Relaxed structures from a DFT study of Si on In's site at the In core of the 30° Shockley partial in InP (F-43m)

They can include metastable forms and reference structures, such as a clean host or a free molecule. Learned potentials proposed many of the starting structures, and made any amorphous part.

The defect in the dipole's cell (In287P288Si, charge -1), relaxed in r2SCAN:
576
Lattice="22.3452 -20.4671 0.9988 21.172 20.4671 -0.9253 0 0 16.707" pbc="T T T"
P 13.005 9.793 -0.412
In 27.543 7.223 -0.263
P 27.515 9.776 -0.26
In 15.433 10.634 -0.279
In 29.912 10.635 -0.344
P 15.467 13.2 -0.254
P 17.895 6.388 -0.232
P 25.142 6.375 -0.202
In 20.313 7.227 -0.197
P 20.285 9.783 -0.21
In 22.698 10.628 -0.206
P 22.7 13.184 -0.164
In 17.893 14.043 -0.174
In 25.106 14.035 -0.199
P 17.965 16.603 -0.08
P 25.131 16.589 -0.112
In 20.39 17.468 -0.055
In 15.86 0.44 0.032
P 13.523 -0.483 0.14
In 28.011 -2.973 0.227
In 13.551 -3.037 0.294
P 32.941 -3.733 0.354
In 11.18 -6.569 0.485
In 32.942 -6.324 0.479
P 11.228 -4.054 0.496
P 8.742 -7.292 0.62
In 6.349 -3.009 0.74
In 35.339 -2.902 0.871
P 6.389 -0.446 0.876
In 4.056 0.468 0.996
P 42.944 -0.438 1.102
In 40.554 0.431 1.164
P 4.403 3.003 1.246
In 6.859 3.832 1.306
P 35.398 -0.295 1.384
P 6.921 6.391 1.418
In 35.917 3.84 1.546
P 9.973 -0.64 1.642
P 35.942 6.393 1.565
In 9.361 7.208 1.614
P 11.891 2.921 1.716
P 33.51 2.915 1.738
In 31.145 7.277 1.693
P 31.136 9.82 1.727
In 11.797 10.674 1.659
In 14.302 3.823 1.842
P 14.244 6.383 1.759
P 28.758 6.395 1.821
In 16.667 7.229 1.847
P 16.653 9.79 1.819
In 26.311 10.628 1.836
P 19.186 2.975 1.95
P 26.421 2.973 1.947
In 28.808 3.842 1.876
P 21.524 6.377 1.899
In 23.933 7.225 1.887
P 23.904 9.781 1.88
In 19.073 10.633 1.877
P 19.092 13.193 1.918
P 26.307 13.182 1.875
In 21.508 14.044 1.935
P 31.521 -0.306 1.987
In 21.595 3.823 1.962
P 21.566 16.603 2.03
In 23.978 17.468 2.002
P 24.19 -0.44 2.101
In 12.245 0.41 2.143
In 19.352 0.426 2.129
In 26.585 0.422 2.056
P 16.953 -0.429 2.182
P 19.529 -17.479 2.302
In 21.94 -16.613 2.251
P 22.008 -14.055 2.336
In 24.427 -13.201 2.34
In 21.997 -6.395 2.336
P 21.935 -3.838 2.259
In 17.106 -2.982 2.297
In 24.348 -2.992 2.265
Si 33.531 0.708 2.343
In 17.183 -13.217 2.401
P 17.194 -10.66 2.427
P 24.455 -10.639 2.37
In 19.604 -9.802 2.375
In 26.878 -9.787 2.413
P 19.585 -7.245 2.356
P 26.882 -7.219 2.381
In 14.757 -6.407 2.447
P 14.713 -3.853 2.407
P 29.284 -3.773 2.351
In 31.714 -2.896 2.412
In 29.307 -6.353 2.454
In 9.965 -3.104 2.482
P 31.728 -10.679 2.556
In 12.377 -9.821 2.566
P 12.361 -7.274 2.609
P 34.165 -7.212 2.59
In 7.536 -6.441 2.717
In 36.596 -6.383 2.814
P 7.561 -3.89 2.779
In 7.822 0.427 2.808
P 36.651 -3.81 2.9
In 39.108 -3.005 3.011
P 2.964 -0.438 3.103
P 39.332 -0.45 3.223
In 0.576 0.437 3.162
In 36.959 0.409 3.366
P 8.132 2.928 3.377
P 37.113 2.975 3.596
In 10.592 3.723 3.747
P 10.584 6.311 3.724
In 34.775 7.267 3.668
In 32.354 3.962 3.803
P 32.353 6.484 3.774
In 13 7.213 3.83
P 13.006 9.791 3.767
In 29.928 10.65 3.829
P 17.887 6.376 3.947
In 27.55 7.243 3.913
P 27.524 9.795 3.916
In 15.429 10.645 3.895
P 15.451 13.215 3.918
P 15.527 2.97 3.968
P 30.009 2.989 3.958
In 17.952 3.818 4.023
In 25.211 3.828 4.029
P 25.15 6.382 3.974
In 20.305 7.223 3.982
P 20.286 9.782 3.967
In 22.699 10.634 3.973
P 22.715 13.193 4.013
In 17.88 14.045 4.006
In 25.125 14.051 3.979
In 30.149 0.426 4.084
P 22.815 2.971 4.057
P 17.939 16.606 4.11
P 25.19 16.612 4.063
In 20.363 17.464 4.125
P 20.591 -0.437 4.203
P 27.774 -0.442 4.166
In 15.661 0.424 4.232
In 22.984 0.42 4.181
P 23.126 -17.473 4.338
In 25.55 -16.611 4.341
In 20.724 -2.989 4.342
In 18.337 -16.615 4.402
P 25.628 -14.053 4.433
In 20.801 -13.202 4.429
P 23.217 -7.237 4.431
In 18.382 -6.396 4.447
P 18.324 -3.842 4.377
P 25.579 -3.837 4.37
In 27.997 -2.987 4.415
P 13.223 -0.438 4.367
P 18.39 -14.059 4.476
In 28.055 -13.207 4.497
P 20.816 -10.644 4.461
P 28.093 -10.641 4.512
In 16.004 -9.803 4.526
In 23.233 -9.795 4.454
P 15.98 -7.253 4.518
In 25.637 -6.395 4.457
P 33.01 -3.732 4.543
In 13.48 -2.987 4.473
P 13.603 -10.661 4.621
In 30.52 -9.792 4.623
P 30.536 -7.212 4.561
In 11.116 -6.361 4.671
In 32.958 -6.324 4.654
P 11.062 -3.772 4.691
P 8.736 -7.265 4.796
In 6.435 -3.002 4.91
In 35.468 -2.986 5.023
P 6.731 -0.443 5.002
In 4.288 0.427 5.138
In 33.617 0.661 5.064
P 42.86 -0.441 5.288
In 40.47 0.43 5.366
P 4.44 2.983 5.412
P 35.819 -0.475 5.466
In 6.882 3.815 5.462
P 6.932 6.38 5.58
In 35.958 3.916 5.687
P 35.979 6.455 5.746
P 33.575 3.087 5.832
In 9.365 7.207 5.781
In 11.795 10.672 5.835
P 11.841 2.883 5.923
P 14.23 6.36 5.941
In 31.146 7.279 5.89
P 31.135 9.822 5.905
In 14.272 3.793 6.033
In 28.795 3.847 6.033
P 28.756 6.399 5.995
In 16.655 7.22 6.022
P 16.647 9.784 5.991
In 26.309 10.623 6.015
P 31.505 -0.377 6.126
P 19.192 2.976 6.124
P 26.412 2.972 6.122
In 21.601 3.822 6.139
P 21.526 6.377 6.075
In 23.935 7.223 6.064
P 23.903 9.778 6.058
In 19.069 10.628 6.053
P 19.092 13.189 6.089
P 26.3 13.175 6.059
In 21.508 14.045 6.106
P 21.57 16.604 6.194
In 23.982 17.477 6.16
P 16.972 -0.437 6.279
P 24.172 -0.442 6.288
In 19.366 0.425 6.264
In 26.563 0.42 6.251
In 21.924 -16.614 6.432
P 21.934 -3.836 6.444
In 24.346 -2.993 6.445
P 19.511 -17.481 6.481
P 21.999 -14.056 6.512
In 24.416 -13.198 6.518
P 24.448 -10.639 6.545
P 19.588 -7.235 6.54
In 22 -6.391 6.517
P 14.713 -3.86 6.533
P 29.27 -3.807 6.523
In 17.104 -2.989 6.452
In 17.214 -13.183 6.579
P 17.207 -10.633 6.612
In 19.617 -9.789 6.556
In 26.872 -9.794 6.593
P 26.872 -7.231 6.556
In 14.762 -6.413 6.604
In 29.296 -6.375 6.632
In 31.694 -2.912 6.56
In 12.099 0.397 6.564
P 31.727 -10.681 6.729
In 12.378 -9.827 6.703
P 12.363 -7.28 6.698
P 34.162 -7.217 6.772
In 7.531 -6.456 6.907
In 9.928 -3.099 6.919
In 36.596 -6.404 7.014
P 7.53 -3.91 7.001
P 36.65 -3.843 7.131
In 39.087 -2.993 7.209
P 2.991 -0.427 7.191
In 7.677 0.445 7.235
In 0.595 0.436 7.277
P 39.28 -0.435 7.454
In 36.893 0.47 7.604
P 8.085 2.964 7.579
P 9.928 -0.631 7.749
P 37.093 3.018 7.766
In 34.764 7.288 7.847
In 10.56 3.742 7.939
In 32.364 3.886 7.94
P 10.572 6.324 7.902
P 32.362 6.439 7.949
P 13.004 9.791 7.944
In 12.994 7.215 8.007
In 29.915 10.632 8.008
P 15.559 2.974 8.142
P 29.998 3.002 8.113
P 17.894 6.391 8.123
In 27.548 7.223 8.096
P 20.284 9.785 8.145
P 27.517 9.776 8.095
In 15.432 10.632 8.075
P 15.464 13.196 8.104
In 30.199 0.46 8.176
P 22.813 2.967 8.238
In 17.969 3.837 8.196
In 25.214 3.82 8.213
P 25.145 6.374 8.153
In 20.312 7.228 8.159
In 22.697 10.629 8.151
P 22.697 13.186 8.192
In 17.889 14.043 8.181
In 25.104 14.036 8.157
P 25.127 16.59 8.244
P 27.807 -0.433 8.322
P 17.961 16.603 8.28
In 20.385 17.469 8.301
P 20.547 -0.432 8.386
In 15.862 0.44 8.388
In 22.952 0.414 8.365
P 23.132 -17.476 8.504
In 25.557 -16.617 8.501
P 25.583 -3.836 8.545
In 20.707 -2.984 8.518
P 13.523 -0.482 8.495
In 18.33 -16.614 8.585
P 25.629 -14.058 8.598
In 20.804 -13.203 8.611
P 20.821 -10.645 8.639
In 23.236 -9.797 8.633
P 23.22 -7.239 8.609
In 18.368 -6.388 8.626
In 25.638 -6.394 8.633
P 18.3 -3.832 8.556
In 13.552 -3.036 8.647
In 28 -2.979 8.58
P 18.395 -14.056 8.656
In 28.06 -13.224 8.664
P 28.091 -10.656 8.686
In 15.99 -9.792 8.705
P 15.96 -7.238 8.699
P 30.53 -7.226 8.739
P 32.979 -3.739 8.712
P 13.578 -10.627 8.801
In 30.518 -9.803 8.8
In 11.181 -6.568 8.839
In 32.949 -6.323 8.832
P 11.229 -4.054 8.85
P 8.744 -7.294 8.972
In 6.348 -3.011 9.097
In 35.415 -2.931 9.206
P 6.385 -0.447 9.232
In 4.049 0.465 9.352
P 42.942 -0.438 9.454
In 40.548 0.426 9.519
P 35.623 -0.398 9.638
P 4.4 3 9.601
In 6.856 3.83 9.661
P 6.919 6.389 9.772
In 35.925 3.893 9.879
P 35.972 6.44 9.915
P 9.972 -0.641 9.997
P 33.523 3.122 10.033
In 9.359 7.204 9.968
In 31.152 7.275 10.049
In 11.793 10.672 10.014
P 11.89 2.92 10.07
P 14.243 6.383 10.114
P 31.139 9.82 10.081
In 14.301 3.823 10.196
In 28.826 3.826 10.233
P 28.767 6.383 10.174
In 16.665 7.231 10.202
In 23.938 7.222 10.244
P 16.65 9.793 10.178
P 23.907 9.778 10.234
In 19.071 10.635 10.233
In 26.315 10.627 10.192
P 26.308 13.181 10.229
P 31.269 -0.455 10.303
P 19.189 2.975 10.305
P 26.431 2.968 10.3
In 21.599 3.821 10.319
P 21.528 6.376 10.253
P 19.087 13.196 10.275
In 21.503 14.047 10.29
In 26.585 0.415 10.406
P 21.559 16.605 10.389
In 23.972 17.469 10.359
P 16.959 -0.427 10.537
P 24.187 -0.442 10.452
In 12.244 0.41 10.498
In 19.361 0.426 10.485
In 21.931 -16.62 10.606
P 21.933 -3.837 10.611
In 24.345 -2.993 10.615
P 19.521 -17.483 10.655
P 22.004 -14.062 10.69
In 24.422 -13.212 10.694
P 24.445 -10.652 10.723
In 19.614 -9.792 10.728
P 19.587 -7.237 10.709
P 26.857 -7.248 10.733
In 21.999 -6.392 10.689
P 29.232 -3.839 10.7
In 17.108 -2.98 10.651
In 31.649 -2.955 10.733
In 33.509 0.656 10.664
In 17.205 -13.189 10.754
P 17.205 -10.638 10.78
In 26.867 -9.809 10.766
In 14.758 -6.405 10.801
In 29.278 -6.399 10.806
P 14.715 -3.85 10.761
In 9.965 -3.105 10.836
P 31.725 -10.684 10.91
In 12.379 -9.818 10.922
P 34.161 -7.217 10.948
P 12.362 -7.271 10.964
In 7.54 -6.447 11.073
P 7.563 -3.895 11.133
In 36.595 -6.4 11.181
In 7.821 0.426 11.162
P 36.653 -3.838 11.279
In 39.101 -3.01 11.376
P 2.953 -0.437 11.461
In 0.56 0.434 11.524
P 39.361 -0.46 11.598
In 36.977 0.377 11.714
P 8.131 2.927 11.731
P 37.094 2.959 11.93
In 34.778 7.272 12.019
In 10.591 3.723 12.1
In 32.377 3.983 12.149
P 10.583 6.311 12.078
P 32.352 6.507 12.147
P 13.004 9.792 12.123
In 12.999 7.214 12.184
In 29.937 10.637 12.19
P 15.528 2.969 12.322
P 30.037 2.966 12.306
P 17.888 6.375 12.301
P 25.159 6.376 12.328
In 20.306 7.222 12.335
In 27.561 7.236 12.266
P 20.287 9.781 12.319
P 27.529 9.789 12.27
In 15.427 10.646 12.257
In 22.7 10.633 12.325
P 15.447 13.215 12.291
In 25.125 14.051 12.331
In 30.118 0.388 12.43
P 22.824 2.968 12.413
In 17.953 3.817 12.376
In 25.223 3.82 12.385
P 22.715 13.193 12.365
In 17.875 14.046 12.367
P 25.19 16.612 12.415
P 27.736 -0.454 12.537
In 23 0.418 12.544
P 17.931 16.606 12.478
In 20.355 17.466 12.487
P 20.603 -0.435 12.561
In 15.663 0.423 12.586
P 23.118 -17.476 12.695
In 25.544 -16.616 12.696
P 18.326 -3.84 12.732
P 25.563 -3.848 12.724
In 20.727 -2.988 12.697
P 13.225 -0.439 12.721
In 18.314 -16.627 12.753
P 18.389 -14.066 12.828
P 25.624 -14.058 12.788
In 20.798 -13.208 12.783
P 20.813 -10.649 12.815
In 23.228 -9.802 12.808
P 23.209 -7.244 12.785
In 18.384 -6.393 12.802
In 25.627 -6.405 12.81
In 13.48 -2.988 12.828
In 27.979 -2.998 12.759
In 28.052 -13.212 12.852
P 28.089 -10.648 12.867
In 16.007 -9.798 12.88
P 15.982 -7.248 12.873
P 30.53 -7.224 12.913
P 32.985 -3.731 12.882
P 13.607 -10.656 12.977
In 30.517 -9.799 12.978
In 11.117 -6.363 13.027
In 32.948 -6.317 13.005
P 11.063 -3.773 13.045
P 8.74 -7.276 13.153
In 6.435 -3.003 13.262
In 35.446 -2.979 13.378
P 6.73 -0.443 13.355
In 4.286 0.427 13.491
In 33.588 0.641 13.457
P 42.847 -0.439 13.66
P 35.822 -0.477 13.846
In 40.45 0.426 13.751
P 4.44 2.982 13.766
In 6.882 3.816 13.815
P 6.931 6.38 13.936
In 35.949 3.901 14.029
P 35.98 6.444 14.095
In 9.365 7.208 14.136
P 33.57 3.086 14.204
In 11.793 10.678 14.189
P 11.841 2.883 14.276
P 14.23 6.36 14.294
In 31.157 7.26 14.271
P 16.649 9.781 14.347
P 31.14 9.808 14.275
In 14.272 3.792 14.385
In 28.816 3.836 14.37
P 21.528 6.376 14.426
P 28.762 6.39 14.352
In 16.655 7.218 14.376
In 23.937 7.221 14.412
P 23.904 9.776 14.408
In 19.071 10.627 14.406
In 26.311 10.621 14.366
P 19.095 13.187 14.443
P 26.301 13.173 14.411
P 31.468 -0.385 14.506
P 19.193 2.974 14.476
P 26.428 2.968 14.481
In 21.602 3.821 14.49
In 21.51 14.043 14.459
P 21.573 16.602 14.547
In 23.984 17.477 14.513
P 16.974 -0.438 14.633
In 19.368 0.424 14.618
In 26.585 0.417 14.635
P 24.187 -0.44 14.66
P 19.496 -17.484 14.838
In 21.912 -16.618 14.788
P 21.935 -3.836 14.8
In 17.105 -2.99 14.807
In 24.348 -2.993 14.802
P 21.994 -14.06 14.869
In 17.212 -13.187 14.928
In 24.412 -13.202 14.873
P 24.444 -10.643 14.9
In 19.616 -9.791 14.91
In 26.868 -9.799 14.946
P 19.588 -7.236 14.895
P 26.864 -7.237 14.909
In 22 -6.392 14.873
P 14.713 -3.862 14.888
P 29.251 -3.818 14.87
In 31.664 -2.91 14.894
In 12.099 0.397 14.916
P 17.207 -10.636 14.965
In 14.761 -6.415 14.959
In 29.287 -6.383 14.979
P 31.727 -10.68 15.086
In 12.378 -9.831 15.059
P 12.363 -7.284 15.054
P 34.157 -7.208 15.126
In 7.532 -6.457 15.258
In 9.929 -3.1 15.272
In 36.585 -6.381 15.38
P 7.531 -3.911 15.353
P 36.618 -3.81 15.511
P 2.994 -0.427 15.546
In 39.068 -2.987 15.572
In 0.599 0.436 15.634
In 7.679 0.446 15.586
P 39.228 -0.429 15.851
P 8.087 2.965 15.932
In 36.822 0.476 15.986
P 9.929 -0.631 16.101
P 37.078 3.014 16.128
In 34.763 7.27 16.196
In 10.561 3.743 16.292
In 32.381 3.826 16.311
P 10.574 6.325 16.256
P 32.375 6.389 16.339
In 12.995 7.217 16.359
P 15.558 2.973 16.494
P 29.996 3.011 16.48
In 17.968 3.835 16.547
In 30.255 0.48 16.56
P 22.813 2.967 16.591
In 25.213 3.822 16.56
P 20.545 -0.434 16.742
P 27.862 -0.423 16.716
In 22.949 0.414 16.722
P 23.132 -17.475 16.857
In 18.325 -16.619 16.945
In 25.558 -16.614 16.853
P 18.3 -3.836 16.911
P 25.592 -3.83 16.903
In 20.707 -2.986 16.874
P 18.386 -14.062 17.01
P 25.63 -14.056 16.952
In 20.798 -13.205 16.966
In 28.061 -13.22 17.019
P 28.091 -10.652 17.041
P 20.82 -10.647 16.994
In 23.235 -9.795 16.989
P 23.224 -7.236 16.964
In 18.366 -6.392 16.98
In 25.643 -6.389 16.988
In 15.987 -9.801 17.059
P 15.958 -7.246 17.053
P 30.525 -7.22 17.091
P 13.577 -10.643 17.157
In 30.516 -9.799 17.155
